Relaxed structures: Fdd2 Ba3P4(100) on C2/m AlNbO4(001)

2 cells of Ba3P4(100) on 5 of AlNbO4(001), with [001] along [1-10]; the film is strained by +3.4% and −2.5% in the plane and +0.0% along its normal. The learned potential PET-MAD placed the film on the substrate, for up to three pairs of terminations. DFT then relaxed up to 6 Å on each side of the interface, with the rest of the substrate held and the rest of the film rigid, and the same atoms of each slab alone.

The interface (30 Al, 36 Ba, 30 Nb, 120 O and 48 P atoms), relaxed in r2SCAN+rVV10:
264
Lattice="1.8774 6.0536 0 -16.8969 6.0536 0 0 0 53.76" pbc="T T F"
O -5.633 2.042 6.649
O -1.878 2.042 6.649
O -15.02 8.096 6.649
O -11.266 8.096 6.649
O -7.511 8.096 6.649
O -11.264 4.274 6.782
O -7.51 4.274 6.782
O -3.755 4.274 6.782
O 0 4.274 6.782
O -13.142 10.327 6.782
O -13.142 5.829 6.905
O -9.387 5.829 6.905
O -5.632 5.829 6.905
O -1.877 5.829 6.905
O -15.019 11.882 6.905
Al -9.386 3.841 7.03
Al -5.632 3.841 7.03
Al -1.877 3.841 7.03
Al -15.019 9.894 7.03
Al -11.264 9.894 7.03
Nb -15.02 6.357 7.296
Nb -11.265 6.357 7.296
Nb -7.51 6.357 7.296
Nb -3.755 6.357 7.296
Nb -0.001 6.357 7.296
O -9.388 3.739 8.819
O -5.633 3.739 8.819
O -1.879 3.739 8.819
O -15.021 9.792 8.819
O -11.266 9.792 8.819
O -15.021 6.489 9.085
O -11.266 6.489 9.085
O -7.511 6.489 9.085
O -3.756 6.489 9.085
O -0.001 6.489 9.085
Nb -9.39 3.883 10.602
Nb -5.635 3.883 10.602
Nb -1.88 3.883 10.602
Nb -15.022 9.937 10.602
Nb -11.267 9.937 10.602
O -11.266 4.408 10.801
O -7.511 4.408 10.801
O -3.756 4.408 10.801
O -0.002 4.408 10.801
O -13.144 10.462 10.801
Al -15.019 6.345 10.935
Al -11.265 6.345 10.935
Al -7.51 6.345 10.935
Al -3.755 6.345 10.935
Al 0 6.345 10.935
O -5.633 2.115 11.19
O -1.879 2.115 11.19
O -13.141 6.001 11.159
O -9.386 6.001 11.159
O -5.632 6.001 11.159
O -1.877 6.001 11.159
O -15.021 8.168 11.19
O -11.266 8.168 11.19
O -7.511 8.168 11.19
O -15.019 12.054 11.159
O -9.387 4.049 12.885
O -5.632 4.049 12.885
O -1.877 4.049 12.885
O -15.019 6.226 12.916
O -11.265 6.226 12.916
O -7.51 6.226 12.916
O -3.755 6.226 12.916
O 0 6.227 12.916
O -15.019 10.102 12.885
O -11.265 10.102 12.885
Al -13.142 5.876 13.127
Al -9.387 5.876 13.127
Al -5.632 5.876 13.127
Al -1.877 5.876 13.127
Al -15.019 11.929 13.127
O -3.755 1.758 13.295
O 0 1.758 13.295
O -13.142 7.811 13.295
O -9.387 7.811 13.295
O -5.632 7.811 13.295
Nb -5.632 2.283 13.501
Nb -1.877 2.283 13.501
Nb -15.019 8.337 13.501
Nb -11.265 8.337 13.501
Nb -7.51 8.337 13.501
O -13.142 5.721 14.953
O -9.387 5.721 14.953
O -5.632 5.721 14.953
O -1.877 5.721 14.953
O -15.019 11.775 14.953
O -5.632 2.424 15.289
O -1.877 2.424 15.289
O -15.019 8.478 15.289
O -11.265 8.478 15.289
O -7.51 8.478 15.289
Nb -13.142 5.863 16.74
Nb -9.387 5.863 16.74
Nb -5.632 5.863 16.74
Nb -1.877 5.863 16.74
Nb -15.019 11.916 16.74
O -15.019 6.388 16.947
O -11.265 6.388 16.947
O -7.51 6.388 16.947
O -3.755 6.388 16.947
O 0 6.388 16.947
Al -5.632 2.27 17.115
Al -1.877 2.27 17.115
Al -15.019 8.323 17.115
Al -11.265 8.323 17.115
Al -7.51 8.324 17.115
O -3.755 1.919 17.326
O 0 1.919 17.326
O -13.142 7.973 17.326
O -9.387 7.973 17.326
O -5.632 7.973 17.326
O -9.387 4.097 17.357
O -5.632 4.097 17.357
O -1.877 4.097 17.357
O -15.019 10.15 17.357
O -11.265 10.15 17.357
O -5.647 2.163 19.039
O -13.136 6.02 19.043
O -5.632 6.029 19.015
O 1.868 6.033 19.019
O -1.878 2.17 19.144
O -9.383 6.009 19.065
O -1.864 6.033 19.058
O -15.017 8.216 19.064
O -11.251 8.181 19.07
O -7.512 8.193 19.098
Al -3.786 1.802 19.318
Al 0.015 1.808 19.308
Al -13.142 7.846 19.261
Al -9.387 7.834 19.303
Al -5.63 7.848 19.292
O -13.111 9.757 19.315
O -7.516 3.72 19.459
O -3.755 3.739 19.483
O -9.385 9.765 19.5
O 0.016 3.775 19.592
Nb -5.634 4.257 19.596
Nb -14.967 10.325 19.639
Nb -11.274 10.29 19.602
Nb -9.384 4.243 19.681
Nb -1.879 4.283 19.718
O 0.171 1.598 21.106
O -4.161 1.671 21.136
O -13.139 7.678 21.102
O -5.599 7.652 21.139
O -9.428 7.624 21.156
O -5.693 4.549 21.396
O -11.376 10.358 21.409
O -14.528 10.563 21.367
O -9.345 4.35 21.491
O -1.997 4.62 21.513
O -1.97 2.067 22.624
O 0.339 4.065 22.767
Nb -3.815 1.846 22.892
Nb 0.001 1.832 22.885
Nb -5.651 7.714 22.933
Nb -13.205 7.781 22.885
Nb -9.439 7.805 22.931
Al -5.874 4.445 23.112
Al -1.247 4.675 23.137
Al -14.821 10.441 23.14
Al -11.303 10.274 23.162
Al -9.425 4.165 23.291
O -7.575 8.292 23.347
O -11.33 8.171 23.399
O -14.958 8.356 23.363
O -9.474 9.901 23.396
O -7.445 3.651 23.483
O -13.171 6.004 23.639
O -3.933 7.548 23.591
O -13.066 9.873 23.642
O -4.419 3.578 23.685
O -9.387 5.979 23.737
O -16.726 6.169 23.657
O -6.128 6.035 23.809
O -1.649 6.242 23.839
P -1.198 3.075 24.92
Ba -11.391 6.016 25.541
P 0.629 3.995 25.79
Ba -7.646 6.453 25.943
P -9.514 3.617 26.128
Ba -5.533 2.811 26.184
P -9.789 8.89 26.173
Ba -0.228 0.836 26.541
Ba -13.133 9.435 26.509
Ba -2.185 5.159 26.736
P -8.206 3.37 27.839
P -2.992 2.029 27.945
P 0.904 3.764 27.931
P -10.446 8.024 28.024
P -5.547 7.358 28.229
P -14.993 7.885 28.622
P -3.789 3.743 29.098
P -11.219 9.883 29.153
Ba -6.649 4.875 30.153
Ba -12.275 6.829 30.187
Ba -14.163 10.934 30.221
Ba -2.859 6.838 30.265
Ba -8.335 8.795 30.305
Ba -0.909 2.74 30.354
P -3.846 3.745 31.391
P -11.356 9.799 31.391
P -9.318 5.893 31.695
P 0.069 5.893 31.695
P -5.561 2.862 32.483
P -13.07 8.916 32.483
P -0.089 0.715 32.791
P -7.598 6.768 32.791
Ba -14.034 5.813 33.838
Ba -4.647 5.813 33.838
Ba -8.457 3.78 33.936
Ba 0.93 3.78 33.936
Ba -2.886 1.833 34.035
Ba -10.396 7.887 34.035
P 0.022 0.677 35.091
P -7.488 6.731 35.091
P -11.345 4.976 35.389
P -1.958 4.976 35.389
P -6.655 4.974 36.206
P -14.165 11.028 36.206
P -12.185 6.737 36.502
P -2.798 6.737 36.502
Ba -15.094 7.889 37.556
Ba -5.707 7.889 37.556
Ba -3.762 3.778 37.653
Ba -11.272 9.832 37.653
Ba -9.342 5.814 37.752
Ba 0.045 5.814 37.752
P -12.294 6.772 38.802
P -2.907 6.772 38.802
P -0.87 2.866 39.106
P -8.38 8.92 39.106
P -14.009 5.889 39.894
P -4.622 5.889 39.894
P -8.537 3.741 40.202
P 0.85 3.741 40.202
Ba -5.586 2.786 41.249
Ba -13.095 8.84 41.249
Ba -0.009 0.753 41.347
Ba -7.518 6.807 41.347
Ba -11.352 4.937 41.455
Ba -1.964 4.937 41.455
P -8.453 3.772 42.457
P 0.935 3.772 42.457
P -2.898 1.469 43.298
P -10.408 7.523 43.298
P -15.093 8.141 43.643
P -5.705 8.141 43.643
P -3.665 3.541 43.758
P -11.175 9.594 43.758
Ba -6.317 5.089 44.469
Ba -13.827 11.142 44.469
Ba -0.871 3.152 45.019
Ba -8.38 9.206 45.019
Ba -12.629 7.506 45.812
Ba -3.242 7.506 45.812
P -3.511 4.232 45.969
P -11.021 10.285 45.969
P -5.299 4.396 47.149
P -12.809 10.45 47.149

The strained slab of Fdd2 Ba3P4(100) alone (36 Ba and 48 P atoms), relaxed in r2SCAN+rVV10:
84
Lattice="1.8774 6.0536 0 -16.8969 6.0536 0 0 0 35.84" pbc="T T F"
P -0.739 4.392 6.615
P -8.263 3.82 7.59
P 1.097 4.155 7.681
Ba -0.445 1.426 7.939
P -10.543 7.868 7.934
Ba -7.558 6.996 8.302
Ba -5.452 3.046 8.588
Ba -11.073 4.716 8.642
Ba -13.137 9.237 8.674
Ba -1.544 5.096 9.365
P -8.21 3.723 9.805
P 0.971 3.55 9.939
P -2.872 2.074 10.101
P -10.252 7.846 10.11
P -15.142 7.586 10.509
P -5.572 7.824 10.679
P -3.725 3.781 11.243
P -11.163 9.762 11.206
Ba -6.619 4.887 12.235
Ba -14.176 10.908 12.201
Ba -12.315 6.816 12.265
Ba -0.81 2.657 12.434
Ba -2.872 6.872 12.355
Ba -8.27 8.79 12.385
P -3.821 3.731 13.484
P -11.331 9.785 13.484
P -9.293 5.879 13.789
P 0.094 5.879 13.789
P -5.536 2.848 14.577
P -13.045 8.902 14.577
P -0.064 0.701 14.884
P -7.573 6.754 14.884
Ba -14.009 5.799 15.932
Ba -4.622 5.799 15.932
Ba -8.432 3.766 16.03
Ba 0.955 3.766 16.03
Ba -2.861 1.819 16.128
Ba -10.371 7.873 16.128
P 0.047 0.663 17.185
P -7.463 6.716 17.185
P -11.32 4.962 17.483
P -1.933 4.962 17.483
P -6.63 4.96 18.299
P -14.14 11.014 18.299
P -12.16 6.722 18.596
P -2.773 6.722 18.596
Ba -15.069 7.875 19.649
Ba -5.682 7.875 19.649
Ba -3.737 3.764 19.746
Ba -11.247 9.818 19.746
Ba -9.317 5.8 19.846
Ba 0.07 5.8 19.846
P -12.269 6.758 20.895
P -2.882 6.758 20.895
P -0.845 2.852 21.2
P -8.355 8.906 21.2
P -13.984 5.875 21.988
P -4.597 5.875 21.988
P -8.512 3.727 22.295
P 0.875 3.727 22.295
Ba -5.56 2.772 23.343
Ba -13.07 8.826 23.343
Ba 0.016 0.739 23.441
Ba -7.493 6.792 23.441
Ba -11.327 4.923 23.549
Ba -1.939 4.923 23.549
P -8.427 3.757 24.551
P 0.96 3.757 24.551
P -2.873 1.455 25.392
P -10.383 7.509 25.392
P -15.067 8.127 25.737
P -5.68 8.127 25.737
P -3.64 3.527 25.852
P -11.15 9.58 25.852
Ba -6.292 5.074 26.562
Ba -13.802 11.128 26.562
Ba -0.845 3.138 27.112
Ba -8.355 9.192 27.112
Ba -12.604 7.492 27.906
Ba -3.217 7.492 27.906
P -3.486 4.218 28.062
P -10.996 10.271 28.062
P -5.274 4.382 29.243
P -12.784 10.436 29.243
